Relaxed point defects in Al17P18H3 (Cm)

Each is one defect in a periodic cell, named by the atoms that it adds and removes. Nearby atoms may have rearranged, and its site needn't be the most stable one. Unless it was free, the lattice is the bulk crystal's, which may come from another functional.

One interstitial P atom (Al34H6P37, charge +5), relaxed in r2SCAN:
77
Lattice="-10.1009 -5.8322 0.0004 10.1009 -5.8322 -0.0004 2.2418 0 12.6896" pbc="T T T"
Al -3.374 -9.701 0.013
Al 0.041 -7.745 0.022
Al -3.367 -5.778 0.002
P 3.503 -1.983 2.236
P 3.558 -9.634 2.253
P 3.425 -5.79 2.303
P 0.079 -7.808 2.381
P 6.879 -7.712 2.357
P -3.268 -5.834 2.4
P 0.038 -3.885 2.362
P 6.85 -3.938 2.365
Al -7.498 -5.794 2.881
Al 2.343 -7.76 3.027
Al 2.294 -3.851 3.026
Al -4.393 -7.813 3.063
Al -1.005 -5.863 3.148
Al 5.649 -5.837 3.121
Al -4.336 -3.837 3.111
Al -1.055 -9.678 3.265
P 10.458 -5.829 3.307
Al -1.042 -2.001 3.293
P -8.46 -5.693 5.272
P 2.307 -7.872 5.396
P -4.854 -7.822 5.408
P 2.182 -3.685 5.392
P 5.519 -5.859 5.485
P -4.615 -3.925 5.468
P -1.385 -9.679 5.591
P -1.398 -5.918 5.629
H 1.303 -4.756 5.647
P -1.311 -2.057 5.607
H 1.798 -6.594 5.706
Al -2.695 -7.852 6.176
Al -5.767 -5.817 6.197
Al 0.828 -9.466 6.35
Al 4.483 -7.795 6.306
Al 7.726 -5.885 6.298
Al 4.353 -3.995 6.306
Al 0.912 -1.896 6.314
Al -2.455 -3.921 6.419
P -0.335 -7.032 7.221
H 1.635 -5.287 7.492
P -2.13 -7.617 8.608
P -5.673 -5.87 8.589
P 7.837 -5.843 8.646
P 1.14 -9.787 8.679
P 4.447 -7.794 8.671
P 0.969 -5.728 8.664
P 4.444 -3.913 8.674
P -2.345 -3.82 8.739
P 1.097 -1.946 8.665
Al 3.386 -9.752 9.443
Al 10.062 -5.869 9.433
Al 6.705 -3.987 9.447
Al 3.328 -1.958 9.434
Al 6.672 -7.714 9.507
Al -3.418 -5.743 9.473
Al -0.135 -3.762 9.523
Al 3.423 -5.89 9.551
Al -0.029 -8.104 9.741
P 3.486 -9.578 11.811
P -3.348 -5.825 11.826
P 9.945 -5.815 11.795
P 6.779 -3.856 11.793
P 3.448 -2.098 11.803
P 6.765 -7.714 11.852
P 3.363 -5.826 11.887
P -0.011 -3.87 11.87
P 0.022 -7.744 11.992
H 11.271 -5.812 12.268
H 2.804 -0.963 12.334
H 2.886 -10.717 12.381
Al -4.423 -7.769 12.579
Al 5.636 -5.793 12.626
Al -4.375 -3.84 12.592
Al 2.209 -3.923 12.678
Al -1.123 -1.95 12.688

One interstitial P atom (Al34H6P37, charge +4, atomic moments summing to 0.5 μB), relaxed in r2SCAN:
77
Lattice="-10.1009 -5.8322 0.0004 10.1009 -5.8322 -0.0004 2.2418 0 12.6896" pbc="T T T"
Al -0.007 -3.927 0.004
Al -3.349 -1.952 0.001
P 3.535 -9.649 2.245
P 3.476 -2.009 2.235
P 3.439 -5.807 2.339
P 6.834 -3.934 2.344
P 0.067 -7.823 2.36
P 6.868 -7.714 2.365
P -3.315 -5.834 2.352
P 0.026 -3.903 2.38
Al -7.511 -5.813 2.889
Al 2.328 -7.771 3.032
Al -4.416 -7.815 3.05
Al -1.061 -5.891 3.096
Al 5.657 -5.831 3.146
Al 2.28 -3.881 3.063
Al -4.359 -3.839 3.106
Al -1.074 -9.693 3.239
P 10.436 -5.843 3.283
Al -1.054 -2.016 3.299
P -8.488 -5.695 5.25
P 2.276 -7.872 5.4
P -4.897 -7.82 5.397
P 2.17 -3.707 5.433
P -1.526 -5.928 5.508
P 5.514 -5.848 5.508
P -4.643 -3.893 5.47
P -1.413 -9.728 5.558
P -1.311 -2.075 5.612
H 1.731 -6.605 5.686
H 1.298 -4.765 5.758
Al -2.733 -7.904 6.15
Al -5.755 -5.801 6.211
Al 0.793 -9.469 6.348
Al 4.451 -7.767 6.333
Al 7.721 -5.915 6.318
Al 4.342 -3.987 6.344
Al 0.913 -1.895 6.324
Al -2.47 -3.934 6.412
P -0.54 -7.049 7.07
H 1.514 -5.659 7.594
P -2.2 -7.649 8.584
P -5.691 -5.815 8.589
P 1.098 -9.705 8.681
P 4.493 -7.745 8.697
P 7.855 -5.843 8.661
P -2.264 -3.864 8.734
P 4.518 -3.853 8.695
P 1.109 -1.914 8.672
P 1.233 -5.746 8.972
Al 3.357 -9.684 9.408
Al -3.424 -5.755 9.438
Al 10.084 -5.818 9.43
Al 6.774 -3.922 9.42
Al 3.344 -1.928 9.427
Al 6.732 -7.749 9.498
Al -0.028 -3.8 9.533
Al 0.095 -7.785 9.594
Al 3.52 -5.797 9.626
P 3.486 -9.556 11.783
P -3.349 -5.835 11.8
P 9.958 -5.814 11.798
P 6.802 -3.87 11.787
P 3.457 -2.093 11.802
P 0.027 -7.745 11.923
P 6.786 -7.729 11.855
P 0.011 -3.866 11.891
P 3.439 -5.817 11.961
H 2.868 -10.696 12.331
H 11.281 -5.819 12.281
H 2.835 -0.955 12.357
Al -4.409 -7.788 12.569
Al -4.378 -3.853 12.576
Al -1.108 -9.676 12.671
Al 2.272 -7.727 12.685
Al -1.115 -5.798 12.652
Al 5.69 -5.797 12.667

H in place of one Al atom (Al33H7P36, charge +4, atomic moments summing to 0.9 μB), loosely relaxed in r2SCAN:
76
Lattice="-10.1009 -5.8322 0.0004 10.1009 -5.8322 -0.0004 2.2418 0 12.6896" pbc="T T T"
Al -3.269 -1.903 0.021
P 3.515 -9.65 2.333
P 3.331 -5.861 2.347
P -3.34 -5.821 2.344
P 0.115 -4.183 2.253
P 6.635 -3.87 2.339
P 3.352 -1.938 2.309
P 0.006 -8.026 2.368
P 6.828 -7.643 2.471
H -0.643 -3.075 2.742
Al 2.247 -7.808 3.137
Al -1.112 -6.034 3.107
Al 2.283 -3.902 3.121
Al -4.494 -7.731 3.152
Al 5.514 -5.761 3.201
Al -4.34 -3.859 3.216
Al -1.368 -9.729 3.323
Al -7.327 -5.78 3.294
P 8.65 -6.832 3.418
P 2.35 -7.872 5.503
P -4.531 -7.731 5.518
P -1.298 -5.8 5.469
P -7.871 -5.735 5.528
P -4.511 -3.851 5.549
P 2.295 -3.667 5.474
P -1.223 -1.782 5.461
P -1.154 -9.662 5.627
P 5.567 -5.762 5.556
H 1.695 -6.711 5.961
H -0.011 -5.849 6.041
H 1.611 -4.77 6.013
Al -2.304 -3.814 6.3
Al 1.078 -1.808 6.276
Al 1.095 -9.662 6.375
Al -2.332 -7.735 6.375
Al 4.553 -7.727 6.377
Al -5.601 -5.795 6.362
Al 7.761 -5.707 6.425
Al 4.5 -3.821 6.372
P 1.086 -1.884 8.645
P 1.138 -9.672 8.722
P 4.535 -7.754 8.726
P -2.259 -7.736 8.721
P -5.604 -5.808 8.709
P 4.474 -3.855 8.721
P -2.228 -3.825 8.666
P 7.841 -5.779 8.76
P 1.125 -5.795 8.951
Al 3.397 -9.689 9.445
Al 10.1 -5.772 9.445
Al 3.338 -1.907 9.424
Al -0.03 -7.773 9.51
Al 6.773 -7.739 9.531
Al -3.349 -5.776 9.467
Al 3.422 -5.827 9.494
Al -0.021 -3.799 9.491
Al 6.711 -3.831 9.51
P 3.533 -9.578 11.818
P -3.326 -5.797 11.84
P 9.975 -5.749 11.83
P 3.434 -2.087 11.806
P 0.004 -7.749 11.888
P 6.84 -7.725 11.92
P 3.403 -5.911 11.869
P 0.021 -3.853 11.885
P 6.699 -3.859 11.878
H 2.985 -10.769 12.326
H 11.286 -5.648 12.333
H 2.693 -1.028 12.372
Al -4.445 -7.719 12.618
Al 2.269 -3.995 12.581
Al -4.347 -3.842 12.641
Al -1.187 -9.63 12.654
Al 2.229 -7.802 12.676
Al -1.103 -5.799 12.651
Al 5.634 -5.823 12.663

H in place of one P atom (Al34H7P35, charge +4), relaxed in r2SCAN:
76
Lattice="-10.1009 -5.8322 0.0004 10.1009 -5.8322 -0.0004 2.2418 0 12.6896" pbc="T T T"
P 3.506 -9.664 2.294
P 0.074 -7.837 2.348
P 3.433 -5.84 2.335
P 0.072 -3.842 2.341
P 3.5 -2.012 2.304
P 6.848 -7.729 2.358
P -3.339 -5.836 2.351
P 6.841 -3.945 2.364
Al -1.049 -5.837 2.615
Al -7.537 -5.835 2.955
Al -4.377 -7.837 3.114
Al 2.327 -7.772 3.083
Al 2.324 -3.906 3.084
Al -4.375 -3.835 3.114
Al 5.656 -5.838 3.153
Al -1.1 -9.663 3.315
P 10.374 -5.844 3.29
Al -1.093 -2.016 3.318
P -8.512 -5.824 5.211
P 2.305 -7.95 5.444
P 2.291 -3.731 5.446
P -4.594 -7.776 5.482
P 5.578 -5.847 5.517
P -4.6 -3.919 5.482
P -1.308 -9.519 5.641
P -1.311 -2.153 5.64
H 1.617 -6.787 5.839
H 1.581 -4.885 5.837
H -1.976 -5.841 6.067
Al 0.924 -9.658 6.337
Al -5.58 -5.851 6.31
Al 0.923 -2.005 6.34
Al 4.497 -7.771 6.352
Al 7.783 -5.833 6.35
Al -2.452 -4.074 6.449
Al 4.492 -3.926 6.354
Al -2.451 -7.608 6.455
H 1.036 -5.847 7.479
P 1.077 -9.725 8.685
P 4.477 -7.783 8.702
P -5.706 -5.845 8.654
P 7.821 -5.84 8.694
P 4.474 -3.909 8.704
P 1.075 -1.958 8.689
P -2.307 -7.743 8.768
P -2.306 -3.943 8.764
P 1.084 -5.844 8.888
Al 3.322 -9.708 9.418
Al 10.061 -5.839 9.429
Al 3.32 -1.977 9.422
Al -0.059 -7.817 9.53
Al 6.718 -7.778 9.485
Al -3.449 -5.841 9.542
Al 3.386 -5.845 9.512
Al -0.061 -3.865 9.525
Al 6.715 -3.902 9.487
P 3.476 -9.585 11.797
P 9.944 -5.835 11.802
P 3.47 -2.094 11.8
P -0.004 -7.788 11.893
P 6.764 -7.758 11.851
P -3.386 -5.84 11.89
P 3.385 -5.844 11.883
P -0.002 -3.891 11.888
P 6.759 -3.918 11.854
H 11.264 -5.845 12.296
H 2.809 -0.976 12.348
H 2.846 -10.713 12.354
Al -4.409 -7.818 12.634
Al 2.238 -7.756 12.636
Al -1.131 -5.836 12.625
Al -4.401 -3.856 12.625
Al 2.24 -3.925 12.631
Al -1.131 -9.702 12.685
Al 5.636 -5.838 12.655
Al -1.126 -1.971 12.679
